Relaxed surfaces of Ge17Se2 (P21/m)

Miller indices refer to the conventional cell with roughly a = 7.0 Å, b = 4.0 Å, c = 31.8 Å, beta = 90.1°. A slab's termination, or an adsorbate's site, needn't be the most stable one. Unless it was free, the lattice is the bulk crystal's, which may come from another functional.

A (001) slab (34 Ge and 4 Se atoms), relaxed in r2SCAN+rVV10:
38
Lattice="4.0089 0 0 0 6.9461 0 0 0 44.7169" pbc="T T F"
Ge 1.002 1.878 7.156
Se 3.007 0.533 8.194
Se 1.002 4.067 8.16
Ge 1.002 4.023 10.516
Ge 3.007 0.57 10.604
Ge 3.007 5.174 11.329
Ge 1.002 1.738 11.373
Ge 1.002 1.732 13.817
Ge 3.007 5.202 13.784
Ge 3.007 2.894 14.621
Ge 1.002 6.355 14.607
Ge 3.007 2.885 17.068
Ge 1.002 6.356 17.057
Ge 3.007 0.566 17.87
Ge 1.002 4.043 17.877
Ge 3.007 0.564 20.32
Ge 1.002 4.039 20.325
Ge 1.002 1.722 21.131
Ge 3.007 5.196 21.137
Ge 1.002 1.719 23.58
Ge 3.007 5.193 23.586
Ge 3.007 2.875 24.391
Ge 1.002 6.351 24.397
Ge 3.007 2.872 26.84
Ge 1.002 6.349 26.847
Ge 1.002 4.03 27.649
Ge 3.007 0.559 27.66
Ge 3.007 0.56 30.11
Ge 1.002 4.021 30.096
Ge 1.002 1.712 30.933
Ge 3.007 5.183 30.9
Ge 3.007 5.177 33.344
Ge 1.002 1.74 33.388
Ge 1.002 6.345 34.113
Ge 3.007 2.892 34.201
Se 1.002 6.381 36.522
Se 3.007 2.848 36.557
Ge 3.007 5.037 37.56

A (11-3) slab (136 Ge and 16 Se atoms), relaxed in r2SCAN+rVV10 with the first 52 atoms held:
152
Lattice="8.02 0 0 2.0354 33.197 0 0 0 26.8581" pbc="T T F"
Ge 3.029 25.42 11.19
Ge 7.032 25.395 11.194
Se 3.04 2.375 11.512
Se 7.004 2.45 11.459
Ge 1.02 12.709 11.739
Ge 5.025 12.698 11.739
Ge 3.015 8.454 11.922
Ge 7.037 8.488 11.918
Ge 3.027 23.092 11.959
Ge 7.033 23.074 11.963
Ge 5.028 18.847 12.143
Ge 9.04 18.857 12.141
Ge 7.028 29.214 12.365
Ge 3.039 29.26 12.363
Ge 3.009 6.119 12.691
Ge 7.04 6.165 12.689
Ge 1.02 16.532 12.911
Ge 5.028 16.522 12.913
Ge 3.021 12.287 13.095
Ge 7.034 12.305 13.091
Ge 3.032 26.925 13.132
Ge 7.03 26.891 13.136
Ge 5.028 22.67 13.316
Ge 9.043 22.681 13.315
Se 3.008 33.004 13.542
Se 7.063 32.929 13.595
Ge 3.018 9.959 13.864
Ge 7.036 9.984 13.86
Ge 1.006 5.716 14.045
Ge 5.032 5.801 14.027
Ge 7.077 1.979 14.097
Ge 5.028 20.346 14.085
Ge 9.042 20.355 14.084
Ge 2.952 1.295 14.253
Ge 3.022 16.115 14.266
Ge 7.036 16.124 14.265
Ge 7.032 30.67 14.324
Ge 3.037 30.754 14.305
Ge 5.028 26.486 14.49
Ge 9.045 26.511 14.487
Se 1.036 3.466 14.808
Se 5 3.541 14.755
Ge 3.021 13.789 15.036
Ge 7.036 13.8 15.035
Ge 1.011 9.545 15.218
Ge 5.033 9.579 15.215
Ge 5.029 24.165 15.26
Ge 9.043 24.184 15.256
Ge 3.024 19.939 15.44
Ge 7.036 19.948 15.438
Ge 5.024 30.305 15.662
Ge 9.055 30.351 15.659
Se 7.047 30.675 6.834
Se 3.009 30.391 6.873
Ge 3.144 8.735 7.138
Ge 7.107 28.23 7.239
Ge 4.528 3.387 7.258
Ge 5.104 19.017 7.354
Ge 6.42 13.686 7.463
Ge 9.058 31.949 7.538
Ge 8.466 24.003 7.67
Ge 5.184 32.436 7.684
Ge 7.086 8.729 8.002
Se 0.956 1.381 8.139
Se 5.003 1.143 8.175
Ge 2.172 3.328 8.158
Ge 4.019 13.469 8.194
Ge 9.062 19.029 8.23
Ge 3.018 28.547 8.202
Ge 3.07 11.173 8.368
Ge 6.015 23.683 8.391
Ge 4.962 7.544 8.505
Ge 1.253 7.661 8.482
Ge 7.003 11.338 8.494
Ge 5.045 21.429 8.58
Ge 3.216 17.94 8.712
Ge 6.929 17.864 8.723
Ge 9.034 21.635 8.666
Ge 5.267 27.957 8.94
Ge 8.851 27.909 9.032
Ge 5.045 5.047 9.195
Ge 1.08 5.242 9.294
Ge 7.006 15.345 9.427
Ge 3.057 15.466 9.48
Ge 1.063 11.24 9.804
Ge 9.012 25.531 9.752
Ge 5.053 25.614 9.776
Ge 5.019 11.1 9.916
Ge 3.055 21.579 10.033
Ge 7.057 21.5 10.109
Se 9.083 31.751 10.074
Se 5.02 31.865 10.186
Ge 7.056 4.75 10.629
Ge 5.016 8.793 10.638
Ge 1.013 8.936 10.601
Ge 4.984 0.481 10.745
Ge 1.01 0.808 10.715
Ge 3.098 4.734 10.715
Ge 7.019 19.178 10.844
Ge 3.02 19.268 10.827
Ge 1.014 15.046 10.871
Ge 5.048 15.067 10.943
Ge 5.049 29.523 10.926
Ge 9.035 29.498 10.968
Ge 5.095 7.283 15.954
Ge 1.009 7.267 16.051
Ge 7.082 17.582 16.224
Ge 5.014 13.468 16.325
Ge 3.016 17.604 16.311
Ge 1.003 13.405 16.367
Ge 9.083 27.946 16.447
Ge 7.028 23.811 16.533
Ge 5.039 27.942 16.521
Ge 3.015 23.718 16.572
Se 2.97 0.885 16.858
Se 6.923 1.218 16.874
Ge 1.063 11.086 17.135
Ge 5.074 11.149 17.074
Ge 7.05 21.511 17.285
Ge 0.832 2.987 17.383
Ge 4.917 3.479 17.44
Ge 3.104 7.183 17.358
Ge 3.066 21.412 17.372
Ge 7.008 7.162 17.482
Ge 9.17 32.131 17.516
Ge 5.091 31.829 17.595
Ge 5.093 17.221 17.672
Ge 9.007 17.307 17.764
Ge 3.01 27.491 17.906
Ge 7.108 27.527 17.879
Se 6.964 4.811 18.169
Se 3.069 4.996 18.271
Ge 1.22 14.799 18.45
Ge 5.008 14.752 18.445
Ge 7.053 11.004 18.514
Ge 3.018 30.903 18.507
Ge 7.23 30.987 18.461
Ge 3.042 11.297 18.599
Ge 9.03 21.3 18.714
Ge 3.211 25.036 18.67
Ge 6.97 25.069 18.657
Ge 4.037 9.073 18.82
Ge 5.069 21.501 18.816
Ge 7.136 13.601 18.97
Ge 6.023 19.217 18.995
Ge 9.092 23.897 19.167
Ge 6.47 8.688 19.589
Ge 8.433 18.956 19.747
Ge 3.109 13.706 19.799
Ge 2.364 29.011 19.82
Ge 7.721 29.058 19.788
Ge 5.11 23.955 20.02

A (111) slab (102 Ge and 12 Se atoms), relaxed in r2SCAN+rVV10 with the first 46 atoms held:
114
Lattice="8.02 0 0 2.031 31.7042 0 0 0 23.9958" pbc="T T F"
Ge 7.018 4.332 10.125
Ge 3.024 4.416 10.143
Ge 1.015 15.018 10.14
Ge 5.023 15.009 10.137
Ge 5.024 17.443 10.405
Ge 9.036 17.453 10.407
Ge 3.015 28.045 10.401
Ge 7.041 28.129 10.42
Se 3.047 30.403 10.678
Se 7.011 30.493 10.662
Ge 3.017 11.64 10.931
Ge 7.031 11.65 10.935
Ge 3.018 14.075 11.199
Ge 7.031 14.084 11.202
Ge 9.03 24.724 11.201
Ge 5.032 24.757 11.212
Ge 5.038 27.2 11.483
Ge 9.027 27.157 11.466
Ge 1.01 8.266 11.724
Ge 5.028 8.29 11.731
Ge 8.99 31.55 11.927
Ge 1.012 10.703 11.993
Ge 5.026 10.721 11.997
Ge 3.022 21.38 12.003
Ge 7.029 21.362 11.999
Ge 3.064 0.533 12.069
Ge 3.025 23.817 12.272
Ge 7.027 23.792 12.264
Ge 3.028 4.926 12.529
Ge 7.017 4.883 12.513
Ge 7.023 7.326 12.784
Ge 3.025 7.359 12.795
Ge 5.024 17.999 12.794
Ge 9.037 18.007 12.797
Ge 5.023 20.432 13.061
Ge 9.038 20.443 13.065
Se 5.044 1.59 13.334
Se 0.988 1.68 13.318
Ge 1.02 4.038 13.594
Ge 5.014 3.954 13.576
Ge 3.019 14.63 13.589
Ge 7.031 14.64 13.591
Ge 3.02 17.065 13.856
Ge 7.032 17.074 13.858
Ge 9.031 27.666 13.853
Ge 5.037 27.751 13.871
Ge 9.067 28.415 6.56
Ge 3.023 16.708 6.964
Ge 7.024 16.709 6.985
Se 5.008 30.541 7.216
Se 9.076 30.806 7.236
Ge 3.033 24.911 7.415
Ge 1.015 15.324 7.601
Ge 5.021 15.305 7.601
Ge 4.936 28.284 7.56
Ge 7.106 8.903 7.795
Ge 0.952 12.925 8.001
Ge 5.098 12.902 7.991
Ge 2.76 27.302 8.038
Ge 7.201 27.48 8.014
Ge 5.029 21.57 8.17
Ge 1.005 0.03 8.447
Ge 3.014 11.579 8.428
Ge 6.968 25.07 8.366
Ge 7.047 11.415 8.482
Ge 5.203 0.448 8.608
Ge 2.944 9.078 8.734
Ge 1.024 5.231 8.787
Ge 4.848 23.961 8.836
Ge 9.149 24.059 8.792
Ge 9.024 21.632 9.056
Ge 5.177 8.073 9.229
Ge 3.018 18.112 9.165
Ge 7.031 18.115 9.172
Ge 0.865 7.782 9.265
Ge 5.034 5.599 9.465
Ge 3.157 20.606 9.518
Ge 6.874 20.607 9.535
Se 7.058 1.952 9.807
Se 3.105 2.061 9.967
Se 8.95 30.022 14.029
Se 4.996 30.131 14.189
Ge 0.878 11.477 14.478
Ge 5.181 11.476 14.461
Ge 7.021 26.484 14.531
Ge 3.17 24.301 14.731
Ge 1.017 13.971 14.831
Ge 5.023 13.968 14.824
Ge 6.878 24.01 14.767
Ge 3.031 10.45 14.94
Ge 2.906 8.024 15.204
Ge 7.207 8.121 15.16
Ge 3.011 26.852 15.209
Ge 9.111 23.005 15.262
Ge 6.851 31.634 15.388
Ge 0.999 0.348 15.549
Ge 5.008 20.667 15.514
Ge 5.087 7.013 15.63
Ge 9.041 20.504 15.568
Ge 7.026 10.512 15.826
Ge 4.854 4.603 15.981
Ge 1.275 4.781 15.958
Ge 3.083 19.158 15.995
Ge 6.956 19.18 16.005
Ge 4.949 23.18 16.201
Ge 7.119 3.799 16.436
Ge 3.02 16.759 16.395
Ge 7.034 16.778 16.395
Ge 1.002 7.171 16.581
Se 2.979 1.277 16.76
Se 7.046 1.541 16.779
Ge 1.012 15.375 17.032
Ge 5.031 15.374 17.011
Ge 2.987 3.668 17.436

A (011) slab (170 Ge and 20 Se atoms), relaxed in r2SCAN+rVV10:
190
Lattice="6.9461 0 0 0.0313 31.7692 0 0 0 35.3624" pbc="T T F"
Ge 4.924 5.53 6.799
Se 0.467 2.464 6.872
Ge 5.364 7.973 7.33
Ge 0.128 4.634 7.531
Ge 3.165 11.339 7.713
Ge 3.311 8.92 8.184
Ge 4.982 15.03 8.196
Ge 1.659 1.077 8.549
Ge 0.942 11.925 8.628
Se 3.972 2.106 8.683
Ge 2.697 18.169 8.698
Ge 0.238 14.175 8.923
Ge 4.133 4.527 8.964
Ge 0.441 21.471 9.141
Ge 1.79 5.278 9.2
Ge 4.861 17.201 9.359
Ge 1.691 7.692 9.545
Ge 0.764 23.942 9.519
Ge 6.265 8.383 9.609
Ge 2.523 20.383 9.745
Ge 5.586 27.362 9.83
Ge 6.312 10.776 10.083
Ge 3.996 11.654 10.092
Ge 5.682 24.941 10.343
Se 2.782 30.089 10.32
Ge 4.137 14.103 10.42
Ge 5.174 0.645 10.475
Se 0.568 1.835 10.731
Ge 1.791 14.887 10.651
Ge 3.371 27.924 10.753
Ge 1.773 17.33 10.883
Ge 6.388 18.074 11.035
Ge 0.584 4.228 11.089
Ge 5.185 4.939 11.15
Ge 6.456 20.513 11.242
Ge 4.11 21.285 11.373
Ge 5.201 7.347 11.559
Ge 2.878 8.132 11.679
Ge 4.039 23.714 11.677
Ge 1.676 24.468 11.778
Ge 2.898 10.56 12.012
Ge 0.574 11.343 12.167
Ge 1.752 26.866 12.233
Ge 6.395 27.73 12.195
Ge 0.591 13.769 12.499
Se 6.412 30.117 12.48
Ge 1.809 31.13 12.474
Se 4.181 1.435 12.645
Ge 5.224 14.589 12.569
Ge 5.22 17.01 12.924
Ge 4.094 3.8 13.015
Ge 2.908 17.823 13
Ge 1.758 4.567 13.222
Ge 2.935 20.252 13.307
Ge 0.601 21.018 13.392
Ge 1.737 7.013 13.561
Ge 6.363 7.824 13.669
Ge 0.606 23.438 13.73
Ge 5.233 24.245 13.805
Ge 6.364 10.249 14.031
Ge 4.054 11.072 14.114
Ge 5.267 26.68 14.124
Ge 2.938 27.431 14.293
Ge 4.068 13.498 14.439
Se 2.95 29.83 14.373
Ge 1.76 14.315 14.578
Ge 5.325 31.306 14.657
Se 0.682 1.16 14.787
Ge 1.755 16.748 14.878
Ge 6.391 17.555 15.007
Ge 0.581 3.512 15.114
Ge 5.206 4.3 15.156
Ge 6.402 19.986 15.297
Ge 4.089 20.794 15.41
Ge 5.208 6.735 15.536
Ge 2.896 7.557 15.657
Ge 4.072 23.222 15.728
Ge 1.751 24.021 15.828
Ge 2.893 9.987 15.985
Ge 0.582 10.8 16.112
Ge 1.764 26.45 16.209
Ge 6.382 27.225 16.233
Ge 0.589 13.229 16.429
Ge 5.225 14.042 16.528
Se 6.374 29.596 16.514
Ge 1.822 31.506 16.674
Se 4.08 0.932 16.865
Ge 5.222 16.47 16.857
Ge 2.915 17.29 16.966
Ge 4.044 3.292 17.062
Ge 1.729 4.061 17.212
Ge 2.925 19.72 17.284
Ge 0.614 20.533 17.388
Ge 1.731 6.489 17.543
Ge 6.36 7.291 17.636
Ge 0.618 22.961 17.727
Ge 5.247 23.762 17.82
Ge 6.363 9.719 17.974
Ge 4.052 10.531 18.078
Ge 5.248 26.191 18.15
Ge 2.933 26.96 18.3
Ge 4.062 12.962 18.396
Ge 1.756 13.781 18.506
Se 2.897 29.32 18.497
Ge 5.187 30.515 18.689
Se 0.603 0.655 18.848
Ge 1.752 16.21 18.834
Ge 6.388 17.023 18.933
Ge 0.596 3.026 19.129
Ge 5.213 3.801 19.154
Ge 6.395 19.452 19.251
Ge 4.084 20.264 19.377
Ge 5.226 6.231 19.535
Ge 2.906 7.03 19.634
Ge 4.081 22.695 19.706
Ge 1.769 23.517 19.826
Ge 2.888 9.458 19.952
Ge 0.575 10.266 20.066
Ge 1.772 25.952 20.207
Ge 6.397 26.739 20.248
Ge 0.586 12.696 20.356
Ge 5.223 13.504 20.484
Se 6.295 29.092 20.576
Ge 1.684 30.715 20.706
Ge 5.217 15.937 20.785
Ge 2.909 16.754 20.924
Se 4.028 0.421 20.99
Ge 4.04 2.821 21.069
Ge 1.71 3.571 21.238
Ge 2.923 19.18 21.248
Ge 0.613 20.002 21.331
Ge 1.744 6.007 21.558
Ge 6.371 6.814 21.632
Ge 0.615 22.428 21.694
Ge 5.241 23.239 21.801
Ge 6.376 9.233 21.97
Ge 4.043 10 22.056
Ge 5.219 25.685 22.141
Ge 2.884 26.452 22.347
Ge 4.069 12.428 22.362
Ge 1.757 13.242 22.438
Se 2.797 28.816 22.717
Ge 1.753 15.662 22.793
Se 0.566 0.134 22.882
Ge 6.386 16.483 22.863
Ge 5.199 30.891 22.888
Ge 5.225 3.386 23.13
Ge 0.582 2.522 23.167
Ge 6.404 18.909 23.195
Ge 4.08 19.692 23.351
Ge 5.301 5.784 23.585
Ge 2.939 6.538 23.686
Ge 4.099 22.119 23.683
Ge 1.777 22.904 23.804
Ge 2.868 8.967 23.99
Ge 0.522 9.739 24.121
Ge 1.793 25.312 24.212
Ge 0.589 12.178 24.327
Ge 6.393 26.024 24.273
Ge 5.204 12.921 24.48
Ge 3.607 2.328 24.609
Se 6.41 28.417 24.631
Ge 5.186 15.364 24.712
Ge 2.841 16.149 24.942
Ge 1.804 29.607 24.888
Se 4.195 0.163 25.043
Ge 1.295 5.311 25.019
Ge 2.982 18.598 25.271
Ge 0.665 19.476 25.279
Ge 1.392 2.889 25.532
Ge 4.455 9.869 25.618
Ge 6.213 6.31 25.844
Ge 0.712 21.869 25.753
Ge 5.287 22.56 25.818
Ge 2.117 13.051 26.003
Ge 6.537 8.781 26.221
Ge 5.188 24.974 26.162
Ge 6.739 16.076 26.439
Ge 2.844 25.725 26.398
Ge 4.28 12.082 26.664
Ge 6.035 18.326 26.735
Se 3.005 28.146 26.679
Ge 5.319 29.175 26.813
Ge 1.995 15.221 27.167
Ge 3.667 21.331 27.179
Ge 3.812 18.912 27.649
Ge 6.849 25.617 27.831
Ge 1.613 22.279 28.032
Se 6.51 27.787 28.491
Ge 2.054 24.722 28.564
